Relaxed structures from a DFT study of Au on Si's site at the 90° Shockley partial in Si (Fd-3m)

They can include metastable forms and reference structures, such as a clean host or a free molecule. Learned potentials proposed many of the starting structures, and made any amorphous part.

The defect in the dipole's cell (AuSi575, charge +1), relaxed in r2SCAN:
576
Lattice="18.8602 -18.9094 0.0129 21.0645 18.9094 -0.0214 0 0 15.3992" pbc="T T T"
Si 19.64 -16.148 0.028
Si 21.828 -15.347 0.024
Si 15.065 -12.997 0.024
Si 21.737 -12.989 0.016
Si 17.288 -12.203 0.022
Si 23.923 -12.161 0.01
Si 10.549 -9.867 0.022
Si 17.258 -9.837 0.015
Si 23.895 -9.819 0.003
Si 19.485 -9.052 0.01
Si 19.517 -6.691 0.008
Si 8.258 -5.884 0.014
Si 15.069 -5.895 0.005
Si 21.746 -5.901 0.001
Si 34.786 -3.613 0.004
Si 8.184 -3.51 0.003
Si 15.168 -3.528 0.002
Si 21.854 -3.542 0
Si 30.556 -2.852 0.023
Si 3.678 -2.758 0.027
Si 17.442 -2.754 0
Si 17.743 -0.404 0.008
Si 36.659 -0.419 0.02
Si 1.081 0.399 0.044
Si 34.406 0.361 -0.003
Si 20.262 2.749 0.001
Si 33.999 2.713 0.033
Si 7.339 2.791 0.003
Si 13.744 2.897 0.012
Si 22.512 3.543 0.001
Si 36.217 3.547 0.016
Si 15.953 3.61 0.001
Si 29.37 5.814 0.027
Si 16.014 5.946 0.003
Si 22.618 5.902 0.001
Si 31.611 6.639 0.009
Si 18.225 6.713 -0.001
Si 24.863 6.675 0.006
Si 24.893 9.043 0.005
Si 18.246 9.059 0.002
Si 13.842 9.834 0.015
Si 27.129 9.824 0.018
Si 20.454 9.85 -0.002
Si 13.816 12.173 0.041
Si 20.42 12.206 0
Si 27.103 12.201 0.006
Si 16.008 12.957 -0.003
Si 22.629 12.994 0
Si 22.534 15.353 0.002
Si 18.091 16.134 0.007
Si 3.347 -0.398 0.089
Si 7.629 0.428 0.076
Si 29.34 3.406 0.055
Si 13.349 0.615 0.26
Au 31.211 -0.542 0.623
Si 11.135 0.618 1.254
Si 11.719 -3.424 1.807
Si 23.337 0.387 1.849
Si 10.578 2.869 1.758
Si 18.422 -12.985 1.944
Si 25.024 -12.956 1.921
Si 13.905 -12.244 1.949
Si 20.63 -12.196 1.939
Si 13.895 -9.854 1.936
Si 20.596 -9.84 1.932
Si 27.186 -9.812 1.898
Si 16.134 -9.057 1.942
Si 29.404 -9.085 1.914
Si 9.431 -9.043 1.948
Si 22.805 -9.041 1.93
Si 29.393 -6.759 1.915
Si 16.167 -6.681 1.941
Si 22.834 -6.691 1.924
Si 9.435 -6.637 1.934
Si 18.414 -5.904 1.934
Si 25.051 -5.91 1.913
Si 11.686 -5.823 1.872
Si 25.146 -3.559 1.91
Si 18.519 -3.54 1.935
Si 27.372 -2.802 1.937
Si 14.056 -2.699 1.906
Si 20.771 -2.749 1.921
Si 33.356 -0.558 1.905
Si 27.747 -0.466 1.856
Si 21.058 -0.399 1.904
Si 37.704 0.411 1.935
Si 23.625 2.737 1.912
Si 4.076 2.762 1.939
Si 16.967 2.759 1.93
Si 19.193 3.548 1.926
Si 25.92 3.484 1.911
Si 6.227 3.61 1.906
Si 12.711 3.732 1.916
Si 32.73 5.819 1.937
Si 19.297 5.904 1.924
Si 25.991 5.862 1.919
Si 12.733 6.041 1.923
Si 14.947 6.745 1.927
Si 21.521 6.698 1.924
Si 8.342 6.772 1.857
Si 28.269 9.024 1.94
Si 14.949 9.075 1.934
Si 21.555 9.058 1.925
Si 23.78 9.845 1.926
Si 17.15 9.852 1.925
Si 17.114 12.195 1.927
Si 23.755 12.21 1.927
Si 19.307 12.99 1.926
Si 25.978 13.007 1.93
Si 19.208 15.34 1.926
Si 21.394 16.145 1.924
Si 21.078 18.503 1.935
Si 16.321 -16.139 1.955
Si 18.524 -15.341 1.953
Si 31.568 -5.946 1.973
Si 31.536 -3.577 2.035
Si 4.833 -3.536 1.954
Si 33.742 -2.858 1.965
Si 7.056 -2.706 1.96
Si 14.529 -0.371 2.006
Si 4.478 0.415 2.008
Si 16.747 0.404 1.954
Si 30.44 2.645 2.032
Si 32.76 3.412 1.957
Si 28.253 6.621 1.96
Si 6.791 -0.339 2.111
Si 29.949 0.323 2.475
Si 11.233 -0.34 3.462
Si 26.586 0.354 3.741
Si 9.468 3.684 3.693
Si 26.088 -9.068 3.832
Si 26.091 -6.74 3.84
Si 12.792 -6.628 3.828
Si 28.307 -6.039 3.845
Si 21.747 -5.902 3.847
Si 21.853 -3.546 3.839
Si 24.083 -2.759 3.831
Si 10.658 -2.648 3.755
Si 24.342 -0.409 3.793
Si 36.624 -0.41 3.836
Si 34.346 0.387 3.805
Si 20.273 2.75 3.846
Si 13.685 2.785 3.822
Si 22.524 3.54 3.835
Si 15.901 3.558 3.85
Si 15.991 5.91 3.849
Si 22.629 5.904 3.842
Si 9.449 6.01 3.759
Si 18.207 6.691 3.846
Si 24.876 6.681 3.839
Si 11.641 6.777 3.843
Si 18.236 9.041 3.845
Si 11.634 9.099 3.846
Si 24.91 9.058 3.845
Si 20.444 9.839 3.85
Si 20.412 12.194 3.85
Si 27.146 12.25 3.85
Si 22.619 12.985 3.849
Si 22.518 15.342 3.848
Si 19.646 -16.144 3.878
Si 21.832 -15.341 3.875
Si 15.074 -12.995 3.871
Si 21.733 -12.99 3.864
Si 17.296 -12.204 3.869
Si 23.926 -12.193 3.856
Si 10.548 -9.865 3.871
Si 17.265 -9.84 3.862
Si 23.888 -9.85 3.851
Si 19.49 -9.055 3.857
Si 12.777 -9.027 3.853
Si 19.522 -6.695 3.853
Si 15.054 -5.867 3.864
Si 8.322 -5.804 3.868
Si 28.33 -3.732 3.854
Si 34.816 -3.613 3.898
Si 15.127 -3.49 3.867
Si 8.309 -3.388 3.858
Si 3.654 -2.767 3.87
Si 17.421 -2.739 3.86
Si 3.332 -0.406 3.878
Si 17.725 -0.39 3.913
Si 1.098 0.406 3.859
Si 13.431 0.427 3.898
Si 19.998 0.398 3.858
Si 27.003 2.689 3.866
Si 34.008 2.738 3.867
Si 7.294 2.893 3.858
Si 36.229 3.552 3.857
Si 29.365 5.816 3.912
Si 31.611 6.641 3.867
Si 13.843 9.845 3.851
Si 27.15 9.857 3.855
Si 13.825 12.181 3.872
Si 16.018 12.958 3.862
Si 18.108 16.147 3.851
Si 30.453 -2.846 4.017
Si 29.339 3.405 3.981
Si 7.701 0.603 4.127
Si 29.91 -0.617 4.652
Si 9.906 0.607 5.125
Si 27.679 -0.617 5.55
Si 10.445 2.852 5.626
Si 11.708 -3.432 5.74
Si 23.321 0.402 5.738
Si 12.658 3.586 5.748
Si 8.355 6.747 5.71
Si 16.309 -16.148 5.807
Si 18.515 -15.351 5.805
Si 18.416 -12.993 5.798
Si 25.021 -12.945 5.794
Si 13.945 -12.198 5.795
Si 20.624 -12.205 5.792
Si 13.916 -9.824 5.777
Si 20.586 -9.85 5.786
Si 27.192 -9.829 5.752
Si 22.794 -9.059 5.776
Si 29.398 -9.066 5.784
Si 9.428 -9.045 5.796
Si 16.151 -9.043 5.785
Si 16.18 -6.676 5.778
Si 22.813 -6.714 5.774
Si 29.397 -6.745 5.789
Si 9.432 -6.644 5.791
Si 31.599 -5.997 5.824
Si 18.425 -5.902 5.776
Si 25.023 -5.945 5.765
Si 11.68 -5.83 5.766
Si 4.817 -3.553 5.786
Si 25.082 -3.611 5.766
Si 18.532 -3.543 5.771
Si 27.29 -2.901 5.758
Si 33.711 -2.792 5.8
Si 7.026 -2.709 5.775
Si 14.017 -2.693 5.816
Si 20.783 -2.748 5.765
Si 21.076 -0.4 5.769
Si 33.447 -0.429 5.778
Si 4.315 0.407 5.83
Si 16.59 0.411 5.837
Si 37.727 0.405 5.754
Si 4.078 2.772 5.788
Si 16.954 2.753 5.777
Si 23.604 2.752 5.767
Si 19.189 3.541 5.768
Si 25.878 3.522 5.767
Si 32.865 3.525 5.814
Si 6.235 3.629 5.802
Si 12.702 5.931 5.753
Si 19.294 5.9 5.769
Si 25.974 5.89 5.773
Si 32.787 5.894 5.79
Si 14.911 6.707 5.768
Si 21.523 6.688 5.768
Si 28.229 6.659 5.806
Si 21.555 9.049 5.771
Si 28.259 9.047 5.786
Si 14.93 9.051 5.775
Si 17.143 9.817 5.771
Si 23.78 9.833 5.771
Si 17.12 12.157 5.772
Si 23.75 12.198 5.771
Si 19.305 12.986 5.773
Si 25.971 12.991 5.774
Si 19.216 15.343 5.776
Si 21.405 16.146 5.776
Si 21.121 18.51 5.77
Si 31.583 -3.674 5.873
Si 6.524 -0.374 5.887
Si 14.267 -0.332 5.943
Si 30.645 2.686 5.904
Si 31.273 0.39 6.222
Si 9.811 -0.373 7.312
Si 26.734 0.34 7.529
Si 10.406 -2.681 7.599
Si 24.428 -0.409 7.628
Si 9.463 3.674 7.586
Si 9.44 5.996 7.636
Si 19.644 -16.148 7.731
Si 21.831 -15.347 7.726
Si 15.073 -12.992 7.725
Si 21.737 -12.99 7.717
Si 17.294 -12.199 7.724
Si 23.922 -12.162 7.711
Si 10.548 -9.86 7.724
Si 17.261 -9.834 7.716
Si 23.896 -9.821 7.704
Si 19.486 -9.05 7.71
Si 12.784 -9.049 7.704
Si 26.103 -9.041 7.677
Si 12.813 -6.663 7.678
Si 19.515 -6.69 7.707
Si 26.123 -6.702 7.688
Si 8.257 -5.883 7.715
Si 15.069 -5.893 7.705
Si 21.742 -5.901 7.7
Si 28.336 -5.936 7.707
Si 28.382 -3.592 7.713
Si 34.815 -3.637 7.694
Si 8.183 -3.51 7.703
Si 15.168 -3.526 7.701
Si 21.845 -3.542 7.697
Si 3.68 -2.759 7.727
Si 17.442 -2.752 7.697
Si 24.077 -2.753 7.685
Si 17.744 -0.403 7.702
Si 36.733 -0.412 7.697
Si 19.986 0.4 7.677
Si 34.526 0.373 7.667
Si 27.017 2.697 7.662
Si 34.021 2.709 7.737
Si 7.338 2.789 7.703
Si 20.26 2.75 7.696
Si 13.744 2.897 7.71
Si 29.325 3.44 7.746
Si 22.51 3.543 7.693
Si 15.952 3.612 7.697
Si 36.23 3.553 7.722
Si 29.36 5.834 7.722
Si 16.013 5.949 7.696
Si 22.617 5.902 7.697
Si 31.607 6.649 7.71
Si 11.645 6.737 7.674
Si 18.226 6.711 7.696
Si 24.861 6.676 7.701
Si 24.892 9.044 7.702
Si 11.642 9.058 7.678
Si 18.247 9.056 7.699
Si 13.848 9.821 7.708
Si 20.455 9.848 7.697
Si 27.128 9.824 7.715
Si 13.83 12.151 7.733
Si 20.422 12.203 7.698
Si 27.102 12.202 7.705
Si 16.022 12.938 7.689
Si 22.631 12.992 7.699
Si 22.536 15.351 7.701
Si 18.109 16.134 7.7
Si 30.595 -2.854 7.826
Si 3.353 -0.4 7.794
Si 1.092 0.399 7.754
Si 7.625 0.426 7.777
Si 13.351 0.614 7.959
Si 31.154 -0.621 8.367
Si 11.137 0.616 8.953
Si 33.336 -0.615 9.412
Si 11.719 -3.423 9.507
Si 10.579 2.867 9.457
Si 18.421 -12.988 9.646
Si 25.021 -12.962 9.621
Si 13.894 -12.254 9.647
Si 20.628 -12.198 9.64
Si 13.891 -9.861 9.635
Si 20.593 -9.842 9.632
Si 27.182 -9.825 9.597
Si 16.13 -9.061 9.642
Si 29.4 -9.105 9.612
Si 9.429 -9.041 9.65
Si 22.801 -9.044 9.629
Si 29.396 -6.788 9.613
Si 16.164 -6.685 9.641
Si 22.826 -6.694 9.623
Si 9.434 -6.636 9.635
Si 18.41 -5.906 9.633
Si 25.041 -5.913 9.611
Si 11.686 -5.823 9.573
Si 25.127 -3.562 9.61
Si 18.512 -3.542 9.634
Si 33.75 -2.906 9.634
Si 27.341 -2.79 9.629
Si 14.058 -2.698 9.606
Si 20.762 -2.75 9.619
Si 21.037 -0.398 9.604
Si 27.578 -0.431 9.551
Si 23.302 0.394 9.553
Si 37.712 0.404 9.645
Si 23.613 2.742 9.61
Si 4.074 2.759 9.641
Si 16.968 2.762 9.628
Si 32.729 3.384 9.645
Si 19.196 3.548 9.626
Si 25.904 3.494 9.607
Si 6.225 3.605 9.607
Si 12.713 3.73 9.616
Si 32.718 5.801 9.631
Si 19.296 5.904 9.624
Si 25.984 5.869 9.618
Si 12.735 6.037 9.622
Si 14.949 6.739 9.625
Si 21.522 6.696 9.624
Si 8.339 6.762 9.556
Si 28.266 9.028 9.642
Si 14.954 9.066 9.631
Si 21.554 9.057 9.626
Si 17.154 9.845 9.624
Si 23.78 9.843 9.627
Si 17.12 12.186 9.625
Si 23.753 12.209 9.629
Si 19.311 12.987 9.625
Si 25.978 13.005 9.632
Si 19.213 15.336 9.623
Si 21.397 16.142 9.626
Si 21.082 18.5 9.646
Si 16.325 -16.146 9.658
Si 18.525 -15.344 9.655
Si 31.591 -6.032 9.692
Si 31.581 -3.713 9.738
Si 4.831 -3.537 9.657
Si 7.055 -2.707 9.662
Si 14.534 -0.37 9.705
Si 4.473 0.412 9.717
Si 16.754 0.406 9.653
Si 30.375 2.651 9.726
Si 28.246 6.627 9.661
Si 6.788 -0.341 9.815
Si 29.769 0.349 9.94
Si 11.236 -0.34 11.162
Si 34.251 0.333 11.419
Si 26.495 0.373 11.449
Si 9.468 3.681 11.393
Si 23.883 -9.856 11.55
Si 26.082 -9.077 11.528
Si 26.08 -6.751 11.534
Si 12.791 -6.632 11.528
Si 28.294 -6.056 11.528
Si 21.738 -5.906 11.546
Si 28.313 -3.752 11.528
Si 21.838 -3.551 11.539
Si 24.061 -2.759 11.527
Si 10.659 -2.647 11.455
Si 24.283 -0.405 11.508
Si 36.56 -0.422 11.512
Si 20.273 2.75 11.55
Si 33.981 2.697 11.543
Si 13.687 2.785 11.523
Si 22.524 3.54 11.541
Si 36.205 3.53 11.549
Si 22.628 5.904 11.545
Si 9.449 6.006 11.459
Si 18.208 6.692 11.549
Si 24.875 6.681 11.545
Si 11.641 6.769 11.543
Si 11.637 9.089 11.544
Si 24.91 9.057 11.548
Si 18.108 16.143 11.547
Si 19.643 -16.148 11.582
Si 21.829 -15.345 11.577
Si 15.06 -13.014 11.567
Si 21.73 -12.994 11.565
Si 17.284 -12.215 11.568
Si 23.922 -12.198 11.555
Si 10.545 -9.873 11.57
Si 17.258 -9.85 11.562
Si 19.483 -9.061 11.557
Si 12.773 -9.033 11.552
Si 19.515 -6.701 11.552
Si 15.052 -5.869 11.564
Si 8.321 -5.804 11.569
Si 34.821 -3.621 11.579
Si 15.127 -3.491 11.568
Si 8.31 -3.389 11.559
Si 30.451 -2.905 11.645
Si 3.651 -2.768 11.574
Si 17.42 -2.74 11.562
Si 3.323 -0.408 11.588
Si 17.726 -0.389 11.618
Si 1.084 0.401 11.575
Si 13.434 0.428 11.598
Si 19.999 0.398 11.57
Si 26.974 2.698 11.565
Si 7.295 2.891 11.558
Si 15.903 3.557 11.551
Si 29.353 5.815 11.617
Si 15.992 5.91 11.552
Si 31.602 6.629 11.562
Si 18.235 9.043 11.55
Si 13.855 9.81 11.564
Si 20.444 9.839 11.552
Si 27.15 9.855 11.56
Si 13.843 12.132 11.583
Si 20.41 12.195 11.553
Si 27.146 12.249 11.552
Si 16.021 12.949 11.558
Si 22.618 12.984 11.553
Si 22.514 15.341 11.553
Si 29.306 3.411 11.675
Si 7.704 0.602 11.828
Si 29.861 -0.66 12.08
Si 9.909 0.607 12.825
Si 27.69 -0.62 13.176
Si 10.446 2.852 13.327
Si 27.189 -9.83 13.449
Si 11.709 -3.433 13.44
Si 27.273 -2.898 13.42
Si 33.383 -0.458 13.446
Si 12.659 3.586 13.45
Si 8.354 6.745 13.408
Si 16.291 -16.156 13.502
Si 18.502 -15.359 13.503
Si 18.408 -13 13.496
Si 25.02 -12.945 13.494
Si 13.927 -12.223 13.491
Si 20.618 -12.21 13.491
Si 20.582 -9.854 13.485
Si 13.906 -9.841 13.475
Si 16.143 -9.054 13.484
Si 22.79 -9.063 13.474
Si 29.396 -9.073 13.478
Si 9.428 -9.05 13.495
Si 16.176 -6.684 13.478
Si 22.807 -6.717 13.472
Si 29.389 -6.748 13.474
Si 9.433 -6.647 13.49
Si 31.596 -6.022 13.514
Si 18.421 -5.906 13.477
Si 25.016 -5.947 13.457
Si 11.68 -5.831 13.466
Si 31.572 -3.693 13.52
Si 4.817 -3.553 13.487
Si 25.069 -3.612 13.454
Si 18.53 -3.546 13.474
Si 20.781 -2.751 13.471
Si 33.702 -2.809 13.477
Si 7.026 -2.709 13.475
Si 14.017 -2.693 13.516
Si 21.075 -0.402 13.487
Si 4.318 0.408 13.531
Si 16.591 0.41 13.541
Si 23.32 0.4 13.471
Si 37.651 0.389 13.454
Si 4.078 2.772 13.488
Si 16.955 2.753 13.479
Si 23.603 2.75 13.476
Si 19.19 3.541 13.471
Si 25.878 3.52 13.48
Si 32.832 3.47 13.497
Si 6.235 3.629 13.501
Si 12.702 5.932 13.456
Si 19.295 5.9 13.473
Si 25.974 5.887 13.48
Si 32.765 5.857 13.483
Si 14.914 6.7 13.478
Si 21.523 6.689 13.471
Si 28.231 6.653 13.515
Si 14.934 9.041 13.491
Si 21.554 9.049 13.473
Si 28.259 9.042 13.492
Si 17.14 9.823 13.477
Si 23.78 9.832 13.474
Si 17.113 12.167 13.479
Si 23.75 12.198 13.473
Si 19.3 12.99 13.477
Si 25.971 12.991 13.475
Si 19.206 15.346 13.479
Si 21.396 16.147 13.481
Si 21.074 18.507 13.476
Si 6.526 -0.374 13.588
Si 14.267 -0.332 13.644
Si 30.595 2.623 13.587
Si 31.154 0.264 13.711
Si 9.813 -0.372 15.011
Si 26.836 0.315 15.232
Si 10.407 -2.681 15.298
Si 24.489 -0.414 15.335
Si 9.464 3.677 15.285
Si 9.44 6 15.336
Si 12.784 -9.053 15.402
Si 26.105 -9.039 15.374
Si 12.813 -6.666 15.377
Si 26.118 -6.698 15.382
Si 28.335 -5.944 15.393
Si 28.358 -3.588 15.377
Si 24.091 -2.752 15.386
Si 19.984 0.399 15.388
Si 27.033 2.68 15.366
Si 11.644 6.743 15.375
Si 11.639 9.068 15.379
